Relaxed surfaces of Sc3ZrO (Cm)

Miller indices refer to the conventional cell with roughly a = 10.3 Å, b = 6.5 Å, c = 5.7 Å, beta = 90.1°. A slab's termination, or an adsorbate's site, needn't be the most stable one. Unless it was free, the lattice is the bulk crystal's, which may come from another functional.

A (100) slab (8 O, 24 Sc and 8 Zr atoms), relaxed in RPBE with the first 22 atoms held:
40
Lattice="5.7701 0 0 0.0062 13.1341 0 0 0 24.1024" pbc="T T F"
O 1.82 -0.001 6.586
O 1.823 6.566 6.586
Sc 0.958 1.586 7.5
Sc 0.959 4.981 7.5
Sc 0.961 8.153 7.5
Sc 0.962 11.548 7.5
Sc 3.642 3.282 7.635
Zr 3.655 6.565 7.56
Sc 3.645 9.849 7.635
Zr 3.658 13.132 7.56
O 1.781 3.283 8.754
O 1.784 9.85 8.754
Zr 5.51 0.001 10.099
Sc 2.686 1.655 10.111
Sc 0.013 3.284 10.131
Sc 2.687 4.912 10.111
Zr 5.513 6.568 10.099
Sc 2.689 8.222 10.111
Sc 0.016 9.851 10.131
Sc 2.69 11.479 10.111
O 1.796 3.284 11.471
O 1.799 9.851 11.471
Sc 3.683 -0.001 12.834
Sc 0.918 1.678 12.754
Zr 3.738 3.283 12.775
Sc 0.92 4.889 12.754
Sc 3.686 6.566 12.834
Sc 0.921 8.245 12.754
Zr 3.741 9.85 12.775
Sc 0.923 11.456 12.754
O 1.78 0 14.105
O 1.783 6.567 14.105
Zr 5.588 3.284 15.205
Zr 5.591 9.851 15.205
Sc 5.76 0.001 15.305
Sc 2.709 1.67 15.254
Sc 2.711 4.897 15.255
Sc 5.763 6.568 15.305
Sc 2.712 8.237 15.254
Sc 2.714 11.464 15.255

A (100) slab (8 O, 24 Sc and 8 Zr atoms), relaxed in RPBE with the first 28 atoms held:
40
Lattice="5.7701 0 0 0.0062 13.1341 0 0 0 24.1024" pbc="T T F"
Sc 5.759 0 6.327
Sc 5.762 6.567 6.327
Sc 2.718 1.672 6.382
Zr 5.584 3.283 6.44
Sc 2.72 4.895 6.382
Sc 2.721 8.24 6.382
Zr 5.587 9.85 6.44
Sc 2.724 11.462 6.382
O 1.784 0 7.531
O 1.787 6.567 7.531
Sc 3.673 0 8.815
Sc 3.676 6.567 8.815
Sc 0.93 1.665 8.882
Zr 3.742 3.282 8.893
Sc 0.931 4.903 8.881
Sc 0.933 8.232 8.882
Zr 3.745 9.849 8.893
Sc 0.934 11.47 8.881
O 1.796 3.284 10.131
O 1.799 9.851 10.131
Zr 5.51 0.001 11.503
Sc 2.686 1.655 11.491
Sc 0.013 3.284 11.471
Sc 2.687 4.912 11.491
Zr 5.513 6.568 11.503
Sc 2.689 8.222 11.491
Sc 0.016 9.851 11.471
Sc 2.69 11.479 11.491
O 1.781 3.283 12.848
O 1.784 9.85 12.848
Sc 3.642 3.282 13.967
Zr 3.655 6.565 14.043
Sc 3.645 9.849 13.967
Zr 3.658 13.132 14.043
Sc 0.958 1.586 14.102
Sc 0.959 4.981 14.102
Sc 0.961 8.153 14.102
Sc 0.962 11.548 14.102
O 1.82 -0.001 15.016
O 1.823 6.566 15.016

A (100) slab with N added as an adsorbate (1 N, 8 O, 24 Sc and 8 Zr atoms), relaxed in RPBE with the first 28 atoms held:
41
Lattice="5.7701 0 0 0.0062 13.1341 0 0 0 24.1024" pbc="T T F"
Sc 5.759 0 6.327
Sc 5.762 6.567 6.327
Sc 2.718 1.672 6.382
Zr 5.584 3.283 6.44
Sc 2.72 4.895 6.382
Sc 2.721 8.24 6.382
Zr 5.587 9.85 6.44
Sc 2.724 11.462 6.382
O 1.784 0 7.531
O 1.787 6.567 7.531
Sc 3.673 0 8.815
Sc 3.676 6.567 8.815
Sc 0.93 1.665 8.882
Zr 3.742 3.282 8.893
Sc 0.931 4.903 8.881
Sc 0.933 8.232 8.882
Zr 3.745 9.849 8.893
Sc 0.934 11.47 8.881
O 1.796 3.284 10.131
O 1.799 9.851 10.131
Zr 5.51 0.001 11.503
Sc 2.686 1.655 11.491
Sc 0.013 3.284 11.471
Sc 2.687 4.912 11.491
Zr 5.513 6.568 11.503
Sc 2.689 8.222 11.491
Sc 0.016 9.851 11.471
Sc 2.69 11.479 11.491
O 1.827 3.299 12.87
O 1.804 9.867 12.857
Zr 3.626 0.003 14.076
Sc 0.882 1.552 14.068
Sc 3.674 3.207 14.095
Sc 0.956 4.853 14.064
Sc 0.942 8.264 14.073
Sc 3.652 9.869 14.078
Sc 0.886 11.578 14.068
Zr 3.734 6.525 14.272
N 2.832 8.194 14.874
O 2.809 4.82 14.986
O 1.792 13.126 15.014

A (100) slab with N added as an adsorbate (1 N, 8 O, 24 Sc and 8 Zr atoms), relaxed in RPBE with the first 22 atoms held:
41
Lattice="5.7701 0 0 0.0062 13.1341 0 0 0 24.1024" pbc="T T F"
O 1.82 -0.001 6.586
O 1.823 6.566 6.586
Sc 0.958 1.586 7.5
Sc 0.959 4.981 7.5
Sc 0.961 8.153 7.5
Sc 0.962 11.548 7.5
Sc 3.642 3.282 7.635
Zr 3.655 6.565 7.56
Sc 3.645 9.849 7.635
Zr 3.658 13.132 7.56
O 1.781 3.283 8.754
O 1.784 9.85 8.754
Zr 5.51 0.001 10.099
Sc 2.686 1.655 10.111
Sc 0.013 3.284 10.131
Sc 2.687 4.912 10.111
Zr 5.513 6.568 10.099
Sc 2.689 8.222 10.111
Sc 0.016 9.851 10.131
Sc 2.69 11.479 10.111
O 1.796 3.284 11.471
O 1.799 9.851 11.471
Sc 0.923 1.662 12.747
Sc 0.917 4.895 12.704
Sc 3.7 0.01 12.824
Zr 3.714 3.292 12.802
Sc 3.663 6.565 12.841
Sc 0.918 8.252 12.765
Zr 3.745 9.845 12.765
Sc 0.936 11.459 12.752
O 1.74 6.568 14.087
O 1.791 13.118 14.079
Sc 2.677 1.588 15.242
Sc 2.741 8.29 15.224
Zr 5.578 9.902 15.212
Zr 5.59 3.231 15.328
Sc 2.648 4.963 15.317
Sc 2.716 11.476 15.27
Sc 5.753 13.068 15.339
Sc 5.768 6.564 15.4
N 0.759 4.812 16.108

A (221) slab (20 O, 60 Sc and 20 Zr atoms), relaxed in r2SCAN with the first 40 atoms held:
100
Lattice="6.1059 0 0 0.6723 25.5063 0 0 0 26.3416" pbc="T T F"
Sc 5.945 1.712 10.929
Sc 1.524 8.089 10.908
Zr 2.342 11.362 10.895
Sc 3.228 14.465 10.929
Sc 4.913 20.843 10.908
Zr 5.732 24.116 10.895
Sc 0.687 4.683 11.021
Sc 4.076 17.436 11.021
O 1.812 2.782 11.149
O 5.201 15.535 11.149
Sc 4.687 7.102 11.312
Sc 1.97 19.855 11.312
Zr 2.804 0.745 11.445
Sc 3.723 3.821 11.428
Sc 5.424 10.212 11.44
Zr 6.193 13.498 11.445
Sc 1.007 16.574 11.428
Sc 2.707 22.965 11.44
O 5.645 3.375 12.431
O 2.928 16.128 12.431
Sc 1.528 2.885 13.373
Zr 2.346 6.159 13.36
Sc 3.232 9.262 13.394
Sc 4.917 15.639 13.373
Zr 5.735 18.912 13.36
Sc 6.621 22.015 13.394
Sc 4.079 12.232 13.486
Sc 1.363 24.986 13.486
O 5.204 10.331 13.614
O 2.488 23.084 13.614
Sc 4.69 1.898 13.778
Sc 1.974 14.651 13.778
Sc 5.427 5.008 13.906
Zr 6.197 8.294 13.911
Sc 1.01 11.37 13.894
Sc 2.71 17.762 13.906
Zr 3.48 21.047 13.911
Sc 4.399 24.123 13.894
O 2.932 10.924 14.896
O 6.321 23.677 14.896
Sc 6.024 6.895 8.541
Sc 3.308 19.648 8.541
Sc 4.207 0.569 8.63
Zr 5.005 3.837 8.576
O 1.811 7.983 8.593
Sc 0.713 9.87 8.64
Sc 1.49 13.322 8.63
Zr 2.288 16.59 8.576
O 5.201 20.736 8.593
Sc 4.102 22.623 8.64
Sc 4.507 12.13 8.911
Sc 1.79 24.883 8.911
Sc 1.994 2.918 8.967
Sc 3.712 8.925 8.978
Sc 5.383 15.671 8.967
Sc 0.995 21.678 8.978
O 2.307 0.932 9.13
Zr 2.859 5.986 9.068
O 5.696 13.686 9.13
Zr 6.248 18.74 9.068
O 5.66 8.553 9.941
O 2.943 21.306 9.941
Zr 2.38 0.929 15.885
Sc 3.235 4.048 15.879
Sc 4.909 10.446 15.866
Zr 5.769 13.683 15.885
Sc 0.519 16.801 15.879
Sc 2.192 23.199 15.866
Sc 4.079 7.045 15.96
Sc 1.362 19.798 15.96
O 5.193 5.134 16.089
O 2.476 17.887 16.089
Sc 1.033 6.166 16.348
Sc 1.97 9.487 16.278
Sc 2.736 12.549 16.337
Sc 4.422 18.92 16.348
Sc 5.359 22.24 16.278
Sc 6.125 25.302 16.337
Zr 0.106 3.09 16.412
Zr 3.495 15.843 16.412
O 2.931 5.724 17.41
O 6.32 18.477 17.41
Zr 5.788 8.479 18.172
Zr 3.071 21.232 18.172
Sc 4.958 5.269 18.262
Sc 0.569 11.56 18.28
Sc 2.241 18.022 18.262
Sc 3.958 24.313 18.28
Sc 4.165 1.798 18.376
Sc 1.448 14.551 18.376
Sc 1.012 0.992 18.647
Sc 1.974 4.229 18.63
O 2.501 12.671 18.636
Sc 4.401 13.745 18.647
Sc 5.363 16.982 18.63
O 5.89 25.424 18.636
Sc 2.734 7.416 18.741
Zr 3.606 10.679 18.7
Sc 6.123 20.169 18.741
Zr 0.889 23.432 18.7

A (22-1) slab (20 O, 60 Sc and 20 Zr atoms), relaxed in r2SCAN with the first 38 atoms held:
100
Lattice="12.1909 0 0 2.6947 12.7501 0 0 0 26.3674" pbc="T T F"
Sc 3.543 9.355 10.934
Sc 9.639 9.355 10.934
Sc 5.256 2.981 10.954
Sc 11.351 2.981 10.954
Sc 0.001 0.008 11.051
Sc 6.097 0.008 11.051
O 1.149 1.928 11.175
O 7.244 1.928 11.175
Sc 7.449 7.251 11.446
Sc 13.545 7.251 11.446
Zr 6.688 10.37 11.373
Zr 12.784 10.37 11.373
Sc 3.067 0.863 11.454
Sc 9.163 0.863 11.454
Sc 2.094 3.911 11.457
Sc 8.19 3.911 11.457
O 4.969 1.31 12.44
O 11.064 1.31 12.44
Sc 0.839 1.806 13.405
Sc 6.934 1.806 13.405
Sc 5.246 8.182 13.424
Sc 11.342 8.182 13.424
Zr 4.419 11.301 13.356
Zr 10.514 11.301 13.356
Sc 6.087 5.21 13.521
Sc 12.182 5.21 13.521
O 7.235 7.129 13.645
O 13.33 7.129 13.645
Zr 3.984 2.821 13.844
Zr 10.079 2.821 13.844
Sc 3.057 6.065 13.925
Sc 9.153 6.065 13.925
Sc 2.085 9.112 13.927
Sc 8.18 9.112 13.927
Sc 7.439 12.453 13.917
Sc 13.535 12.453 13.917
O 4.959 6.512 14.911
O 11.054 6.512 14.911
O 1.757 3.761 8.136
O 7.852 3.761 8.136
Sc 3.657 4.116 8.473
Sc 9.752 4.116 8.473
Zr 4.365 0.848 8.63
Zr 10.46 0.848 8.63
O 3.827 9.503 8.635
O 9.923 9.503 8.635
Sc 7.989 10.552 8.608
Sc 14.085 10.552 8.608
Sc 2.738 7.586 8.667
Sc 8.833 7.586 8.667
Sc 1.306 1.971 8.964
Sc 7.401 1.971 8.964
Zr 6.613 5.162 8.972
Zr 12.709 5.162 8.972
Sc 5.746 8.442 9.024
Sc 11.841 8.442 9.024
Sc 4.845 11.407 8.971
Sc 10.94 11.407 8.971
O 7.679 8.858 9.95
O 13.774 8.858 9.95
Zr 4.409 6.134 10.862
Zr 10.504 6.134 10.862
Sc 2.571 0.649 15.875
Sc 8.666 0.649 15.875
Zr 1.714 3.757 15.897
Zr 7.809 3.757 15.897
Sc 6.931 7.014 15.884
Sc 13.027 7.014 15.884
Sc 6.088 10.408 15.998
Sc 12.183 10.408 15.998
O 7.23 12.315 16.124
O 13.326 12.315 16.124
Sc 4.754 4.889 16.334
Sc 10.849 4.889 16.334
Sc 5.541 1.54 16.389
Sc 11.637 1.54 16.389
Zr 3.951 7.991 16.36
Zr 10.047 7.991 16.36
Sc 3.077 11.265 16.386
Sc 9.172 11.265 16.386
O 4.964 11.721 17.401
O 11.06 11.721 17.401
Sc 2.594 5.847 18.249
Sc 8.69 5.847 18.249
Zr 7.814 8.966 18.238
Zr 13.909 8.966 18.238
Sc 6.981 12.222 18.298
Sc 13.077 12.222 18.298
Sc 3.446 2.832 18.403
Sc 9.542 2.832 18.403
Zr 1.32 0.498 18.649
Zr 7.416 0.498 18.649
Sc 6.427 3.69 18.677
Sc 12.522 3.69 18.677
O 4.535 4.739 18.659
O 10.631 4.739 18.659
Sc 4.77 10.044 18.748
Sc 10.865 10.044 18.748
Sc 5.519 6.693 18.78
Sc 11.615 6.693 18.78

A (10-1) slab (20 O, 60 Sc and 20 Zr atoms), relaxed in r2SCAN with the first 38 atoms held:
100
Lattice="12.8606 0 0 -6.4559 11.854 0 0 0 26.5399" pbc="T T F"
O -3.232 9.376 11.484
O 3.198 9.376 11.484
Zr -0.017 11.5 12.537
Zr 6.413 11.5 12.537
Sc -3.242 11.282 12.613
Sc 3.188 11.282 12.613
Sc -1.628 5.536 12.665
Sc 1.605 5.536 12.656
Sc 4.802 5.536 12.665
Sc 8.035 5.536 12.656
Zr 3.204 2.673 12.791
Zr 9.634 2.673 12.791
O -3.231 7.03 12.771
O 3.199 7.03 12.771
Sc -1.638 8.607 12.88
Sc 1.599 8.613 12.888
Sc 4.793 8.607 12.88
Sc 8.029 8.613 12.888
Sc -0.005 2.796 13.097
Sc 6.425 2.796 13.097
O -0.007 4.844 14.003
O 6.423 4.844 14.003
Sc -0.017 6.75 15.131
Sc 6.413 6.75 15.131
Zr -3.222 6.968 15.056
Zr 3.208 6.968 15.056
Sc 1.597 1.004 15.184
Sc 4.83 1.004 15.174
Sc 8.028 1.004 15.184
Sc 11.26 1.004 15.174
O -0.006 2.498 15.29
O 6.424 2.498 15.29
Zr -0.027 9.995 15.309
Zr 6.403 9.995 15.309
Sc -1.606 4.081 15.407
Sc 1.587 4.075 15.399
Sc 4.824 4.081 15.407
Sc 8.018 4.075 15.399
Sc -3.134 8.626 7.526
Sc 3.297 8.626 7.526
O 3.218 4.223 7.627
O 9.648 4.223 7.627
Sc 1.633 2.743 7.726
Sc 8.063 2.743 7.726
Sc 4.798 2.751 7.732
Sc 11.228 2.751 7.732
Zr 0.089 8.556 7.781
Zr 6.519 8.556 7.781
Sc -1.659 5.808 7.936
Sc 1.665 5.787 7.946
Sc 4.772 5.808 7.936
Sc 8.095 5.787 7.946
Zr -3.244 11.719 7.932
Zr 3.186 11.719 7.932
Sc -0.035 11.831 8.075
Sc 6.395 11.831 8.075
O 0.002 2.051 8.939
O 6.433 2.051 8.939
Sc 0.002 3.977 10.055
Sc 6.433 3.977 10.055
Zr 3.225 4.162 10.054
Zr 9.655 4.162 10.054
Sc -4.852 10.078 10.157
Sc -1.602 10.057 10.152
Sc 1.578 10.078 10.157
Sc 4.829 10.057 10.152
Zr -0.024 7.178 10.307
Zr 6.406 7.178 10.307
O -0.028 11.576 10.257
O 6.403 11.576 10.257
Sc 1.607 1.274 10.359
Sc 4.826 1.278 10.364
Sc 8.037 1.274 10.359
Sc 11.257 1.278 10.364
Sc -3.238 7.342 10.541
Sc 3.192 7.342 10.541
Sc -3.244 10.103 15.559
Sc 3.186 10.103 15.559
O 3.213 0.29 16.487
O 9.643 0.29 16.487
Zr 0.002 2.355 17.505
Zr 6.433 2.355 17.505
Sc 3.21 2.21 17.633
Sc 9.641 2.21 17.633
Zr 3.18 5.408 17.619
Zr 9.61 5.408 17.619
Sc -1.665 8.329 17.629
Sc 1.622 8.322 17.636
Sc 4.766 8.329 17.629
Sc 8.053 8.322 17.636
Sc -4.791 11.407 17.821
Sc -1.661 11.424 17.806
Sc 1.639 11.407 17.821
Sc 4.769 11.424 17.806
O -3.235 9.846 17.909
O 3.196 9.846 17.909
Sc -0.036 5.504 18.182
Sc 6.394 5.504 18.182
O -0.025 7.444 18.363
O 6.405 7.444 18.363

A (101) slab (20 O, 60 Sc and 20 Zr atoms), relaxed in r2SCAN with the first 38 atoms held:
100
Lattice="12.8606 0 0 -6.4444 11.8678 0 0 0 26.5681" pbc="T T F"
O -3.245 11.578 11.521
O 3.185 11.578 11.521
Sc -0.031 9.427 12.531
Sc 6.399 9.427 12.531
Sc 1.577 3.544 12.713
Sc 8.008 3.544 12.713
Sc -1.62 3.552 12.708
Sc 4.81 3.552 12.708
Zr -3.236 9.606 12.677
Zr 3.194 9.606 12.677
O 3.198 2.043 12.833
O 9.629 2.043 12.833
Sc 1.599 0.448 12.927
Sc 8.029 0.448 12.927
Sc 4.793 0.451 12.918
Sc 11.223 0.451 12.918
Zr -3.246 6.458 12.864
Zr 3.184 6.458 12.864
Sc -0.025 6.262 13.13
Sc 6.406 6.262 13.13
O -0.026 4.244 14.037
O 6.405 4.244 14.037
Sc 3.188 2.092 15.047
Sc 9.619 2.092 15.047
Zr -0.017 2.272 15.192
Zr 6.413 2.272 15.192
Sc -1.648 8.077 15.228
Sc 1.585 8.085 15.223
Sc 4.783 8.077 15.228
Sc 8.015 8.085 15.223
O -0.027 6.576 15.348
O 6.403 6.576 15.348
Sc -1.626 4.981 15.443
Sc 1.568 4.985 15.434
Sc 4.804 4.981 15.443
Sc 7.998 4.985 15.434
Zr -0.041 10.991 15.38
Zr 6.389 10.991 15.38
Sc -0.025 0.434 7.558
Sc 6.405 0.434 7.558
O 3.189 4.84 7.714
O 9.62 4.84 7.714
Zr 3.203 0.486 7.768
Zr 9.633 0.486 7.768
Sc -1.659 6.33 7.773
Sc 1.596 6.312 7.772
Sc 4.771 6.33 7.773
Sc 8.026 6.312 7.772
Zr -3.225 9.263 7.94
Zr 3.206 9.263 7.94
Sc 1.629 3.237 8
Sc 8.059 3.237 8
Sc -1.668 3.259 7.981
Sc 4.763 3.259 7.981
Sc -0.027 9.093 8.141
Sc 6.403 9.093 8.141
O -0.029 7.049 8.96
O 6.402 7.049 8.96
Sc 3.184 4.916 10.054
Sc 9.615 4.916 10.054
Zr -0.024 5.05 10.113
Zr 6.407 5.05 10.113
Sc -4.836 10.898 10.183
Sc -1.643 10.887 10.195
Sc 1.594 10.898 10.183
Sc 4.787 10.887 10.195
Zr -0.021 1.874 10.289
Zr 6.41 1.874 10.289
O -0.013 9.365 10.319
O 6.417 9.365 10.319
Sc -1.636 7.793 10.407
Sc 1.584 7.784 10.395
Sc 4.794 7.793 10.407
Sc 8.014 7.784 10.395
Sc 3.202 1.747 10.608
Sc 9.633 1.747 10.608
Sc -3.249 10.828 15.599
Sc 3.181 10.828 15.599
O -3.248 8.796 16.526
O 3.182 8.796 16.526
Sc -0.041 6.71 17.509
Sc 6.39 6.71 17.509
Zr -3.243 6.79 17.633
Zr 3.187 6.79 17.633
Sc 1.582 0.758 17.71
Sc 4.803 0.763 17.704
Sc 8.013 0.758 17.71
Sc 11.233 0.763 17.704
Zr 3.196 3.635 17.666
Zr 9.627 3.635 17.666
Sc -4.799 9.511 17.868
Sc -1.715 9.522 17.869
Sc 1.631 9.511 17.868
Sc 4.715 9.522 17.869
O -3.254 11.103 17.941
O 3.176 11.103 17.941
Sc -0.014 3.505 18.243
Sc 6.416 3.505 18.243
O -0.024 1.59 18.611
O 6.406 1.59 18.611

A (10-1) slab (20 O, 60 Sc and 20 Zr atoms, net moment 0.8 μB), relaxed in r2SCAN with the first 32 atoms held:
100
Lattice="12.8606 0 0 -6.4559 11.854 0 0 0 27.5928" pbc="T T F"
Sc -1.638 8.607 11.415
Sc 1.599 8.613 11.422
Sc 4.793 8.607 11.415
Sc 8.029 8.613 11.422
Sc -0.005 2.796 11.631
Sc 6.425 2.796 11.631
O -0.007 4.844 12.537
O 6.423 4.844 12.537
Zr -3.222 6.968 13.59
Zr 3.208 6.968 13.59
Sc 1.597 1.004 13.718
Sc 4.83 1.004 13.709
Sc 8.028 1.004 13.718
Sc 11.26 1.004 13.709
Sc -0.017 6.75 13.665
Sc 6.413 6.75 13.665
O -0.006 2.498 13.824
O 6.424 2.498 13.824
Zr -0.027 9.995 13.843
Zr 6.403 9.995 13.843
Sc -1.606 4.081 13.941
Sc 1.587 4.075 13.933
Sc 4.824 4.081 13.941
Sc 8.018 4.075 13.933
Sc -3.236 10.118 14.15
Sc 3.195 10.118 14.15
O 3.218 0.312 15.056
O 9.648 0.312 15.056
Zr 0.003 2.436 16.108
Zr 6.433 2.436 16.108
Sc 3.208 2.218 16.184
Sc 9.638 2.218 16.184
O -0.025 2.3 7.942
Sc 0.13 4.148 8.509
Sc 6.525 4.074 8.583
O 6.42 11.452 8.714
O -0.013 11.556 8.676
Sc 1.502 1.286 8.837
Sc -4.862 10.043 8.783
Sc 4.827 10.048 8.78
Sc -1.588 10.068 8.791
Sc 1.555 10.067 8.789
Sc 11.373 1.276 8.881
Zr 3.355 4.07 8.865
Zr 9.658 4.096 8.865
Sc 4.893 1.259 8.996
Sc 7.997 1.268 8.981
Zr -0.033 7.245 8.962
Zr 6.409 7.179 8.997
Sc -3.247 7.285 9.143
Sc 3.178 7.29 9.144
O -3.229 9.371 9.989
O 3.193 9.37 9.99
Sc -3.236 11.292 11.107
Sc 3.205 11.292 11.109
Zr -0.012 11.487 11.107
Zr 6.422 11.483 11.089
Sc -1.633 5.538 11.204
Sc 1.624 5.529 11.21
Sc 4.795 5.548 11.224
Sc 8.052 5.54 11.215
Zr 3.18 2.634 11.334
Zr 9.661 2.643 11.317
O -3.227 7.052 11.331
O 3.192 7.051 11.327
Sc -1.632 8.333 16.231
Sc 1.604 8.319 16.226
Sc 4.795 8.339 16.223
Sc 8.03 8.328 16.231
Zr 3.193 5.471 16.448
Zr 9.634 5.543 16.412
O -3.239 9.822 16.352
O 3.19 9.819 16.356
Sc -4.842 11.401 16.446
Sc -1.625 11.397 16.428
Sc 4.796 11.408 16.446
Sc 1.583 11.406 16.471
Sc -0.025 5.584 16.612
Sc 6.426 5.59 16.604
O 6.404 7.624 17.539
O -0.013 7.624 17.556
Sc 1.505 3.802 18.607
Sc 4.882 3.813 18.584
Zr -3.217 9.736 18.554
Zr 3.194 9.683 18.56
Zr 0.005 0.904 18.675
Zr 6.327 0.93 18.675
Sc -1.6 3.794 18.683
Sc 7.988 3.814 18.676
Sc -0.003 9.551 18.676
Sc 6.405 9.559 18.684
Sc -1.57 6.891 18.879
Sc 1.54 6.875 18.893
Sc 4.872 6.879 18.884
Sc 7.972 6.917 18.881
O -0.033 5.31 18.965
O 6.416 5.315 18.956
Sc 3.154 1.013 19.139
Sc 9.579 0.954 19.231
O 9.619 2.899 19.402

A (22-1) slab (20 O, 60 Sc and 20 Zr atoms), relaxed in r2SCAN with the first 40 atoms held:
100
Lattice="12.1909 0 0 2.6947 12.7501 0 0 0 26.4352" pbc="T T F"
O 2.245 4.165 11.525
O 8.34 4.165 11.525
Zr 5.096 1.405 12.44
Zr 11.191 1.405 12.44
Sc 4.21 4.661 12.489
Sc 10.306 4.661 12.489
Sc 2.522 11.037 12.509
Sc 8.618 11.037 12.509
Sc 3.363 8.064 12.606
Sc 9.459 8.064 12.606
O 4.511 9.984 12.729
O 10.606 9.984 12.729
Zr 1.26 5.676 12.928
Zr 7.355 5.676 12.928
Sc 2.021 2.557 13.001
Sc 8.116 2.557 13.001
Sc 6.429 8.92 13.009
Sc 12.524 8.92 13.009
Sc 5.456 11.967 13.011
Sc 11.552 11.967 13.011
O 2.235 9.366 13.995
O 8.331 9.366 13.995
Zr 5.086 6.607 14.911
Zr 11.181 6.607 14.911
Sc 5.913 3.488 14.979
Sc 12.009 3.488 14.979
Sc 4.201 9.862 14.959
Sc 10.296 9.862 14.959
Sc 0.659 0.516 15.076
Sc 6.754 0.516 15.076
O 1.806 2.436 15.199
O 7.902 2.436 15.199
Zr 7.346 10.877 15.398
Zr 13.441 10.877 15.398
Sc 3.725 1.371 15.479
Sc 9.82 1.371 15.479
Sc 2.752 4.418 15.481
Sc 8.847 4.418 15.481
Sc 2.011 7.759 15.471
Sc 8.107 7.759 15.471
Sc 6.865 7.081 7.63
Sc 12.96 7.081 7.63
Sc 2.57 0.672 7.717
Sc 8.665 0.672 7.717
Zr 1.584 3.822 7.673
Zr 7.679 3.822 7.673
Sc 6.094 10.448 7.737
Sc 12.189 10.448 7.737
O 7.193 12.374 7.731
O 13.289 12.374 7.731
Sc 5.519 1.522 8.069
Sc 11.615 1.522 8.069
Sc 4.668 4.809 8.097
Sc 10.763 4.809 8.097
Zr 3.835 8.065 8.069
Zr 9.93 8.065 8.069
Sc 3.001 11.305 8.121
Sc 9.096 11.305 8.121
O 4.95 11.712 9.044
O 11.046 11.712 9.044
Zr 7.811 8.995 9.946
Zr 13.907 8.995 9.946
Sc 2.515 5.852 10.029
Sc 8.61 5.852 10.029
Sc 3.355 2.851 10.131
Sc 9.451 2.851 10.131
Sc 6.917 12.22 10.072
Sc 13.012 12.22 10.072
O 4.508 4.782 10.236
O 10.603 4.782 10.236
Zr 1.24 0.481 10.437
Zr 7.335 0.481 10.437
Sc 6.43 3.712 10.534
Sc 12.525 3.712 10.534
Sc 5.485 6.748 10.459
Sc 11.58 6.748 10.459
Sc 4.71 10.095 10.517
Sc 10.806 10.095 10.517
O 5.628 1.832 16.48
O 11.724 1.832 16.48
Zr 5.098 11.826 17.3
Zr 11.194 11.826 17.3
Sc 1.528 2.356 17.398
Sc 7.624 2.356 17.398
Sc 5.951 8.674 17.436
Sc 12.047 8.674 17.436
Sc 6.674 5.797 17.641
Sc 12.77 5.797 17.641
Zr 4.628 3.314 17.738
Zr 10.723 3.314 17.738
Sc 5.431 0.163 17.836
Sc 11.526 0.163 17.836
O 1.893 7.673 17.762
O 7.989 7.673 17.762
Sc 2.74 9.641 17.816
Sc 8.835 9.641 17.816
Sc 3.667 6.522 17.871
Sc 9.763 6.522 17.871
O 5.372 7.093 18.572
O 11.468 7.093 18.572

A (221) slab (20 O, 60 Sc and 20 Zr atoms), relaxed in r2SCAN with the first 40 atoms held:
100
Lattice="6.1059 0 0 0.6723 25.5063 0 0 0 26.3973" pbc="T T F"
O 2.932 10.924 11.501
O 6.321 23.677 11.501
Zr 2.35 0.955 12.431
Sc 4.92 10.435 12.444
Zr 5.739 13.708 12.431
Sc 2.203 23.188 12.444
Sc 3.236 4.058 12.465
Sc 0.519 16.811 12.465
Sc 4.083 7.028 12.556
Sc 1.366 19.782 12.556
O 5.208 5.127 12.685
O 2.491 17.88 12.685
Sc 1.977 9.448 12.848
Sc 5.366 22.201 12.848
Zr 0.095 3.09 12.981
Sc 1.014 6.166 12.964
Sc 2.714 12.558 12.976
Zr 3.484 15.843 12.981
Sc 4.403 18.92 12.964
Sc 6.103 25.311 12.976
O 2.935 5.72 13.967
O 6.324 18.474 13.967
Sc 4.924 5.231 14.909
Zr 5.743 8.504 14.896
Sc 0.523 11.607 14.93
Sc 2.207 17.984 14.909
Zr 3.026 21.257 14.896
Sc 3.912 24.36 14.93
Sc 4.087 1.825 15.022
Sc 1.37 14.578 15.022
O 2.495 12.676 15.15
O 5.884 25.43 15.15
Sc 1.981 4.244 15.313
Sc 5.37 16.997 15.313
Sc 1.018 0.963 15.429
Sc 2.718 7.354 15.442
Zr 3.487 10.639 15.447
Sc 4.407 13.716 15.429
Sc 6.107 20.107 15.442
Zr 0.771 23.393 15.447
Sc 6.022 1.695 7.648
Sc 1.485 8.103 7.636
Zr 2.218 11.31 7.625
Sc 3.305 14.448 7.648
Sc 4.874 20.856 7.636
Zr 5.607 24.063 7.625
O 1.816 2.768 7.682
Sc 0.715 4.673 7.719
O 5.205 15.522 7.682
Sc 4.104 17.426 7.719
Sc 4.588 7.033 7.993
Sc 1.871 19.786 7.993
Sc 3.704 3.734 8.063
Sc 5.34 10.362 8.063
Sc 0.987 16.487 8.063
Sc 2.623 23.115 8.063
Zr 2.868 0.755 8.171
Zr 6.257 13.509 8.171
O 5.666 3.362 9.015
O 2.949 16.115 9.015
Zr 2.369 6.133 9.938
Zr 5.758 18.886 9.938
Sc 1.542 2.87 10.034
Sc 3.201 9.275 9.981
Sc 4.931 15.623 10.034
Sc 6.59 22.028 9.981
Sc 4.037 12.255 10.084
Sc 1.32 25.008 10.084
O 5.192 10.314 10.204
O 2.475 23.067 10.204
Sc 4.699 1.908 10.396
Zr 6.219 8.3 10.397
Sc 1.983 14.661 10.396
Zr 3.502 21.053 10.397
Sc 5.433 5.002 10.501
Sc 1.001 11.364 10.484
Sc 2.716 17.755 10.501
Sc 4.39 24.117 10.484
O 2.933 0.507 16.462
O 6.322 13.261 16.462
Sc 4.938 0.034 17.331
Zr 5.794 3.234 17.268
Sc 2.221 12.787 17.331
Zr 3.077 15.987 17.268
Sc 1.388 9.29 17.511
Sc 4.777 22.043 17.511
Sc 0.56 6.439 17.566
Sc 3.949 19.192 17.566
Zr 3.584 5.381 17.697
O 2.558 7.392 17.668
Sc 5.299 11.821 17.66
Zr 0.867 18.134 17.697
O 5.947 20.145 17.668
Sc 2.582 24.574 17.66
Sc 2.751 2.177 17.828
Sc 4.383 8.452 17.833
Sc 6.14 14.93 17.828
Sc 1.666 21.206 17.833
O 6.177 8.218 18.546
O 3.46 20.971 18.546
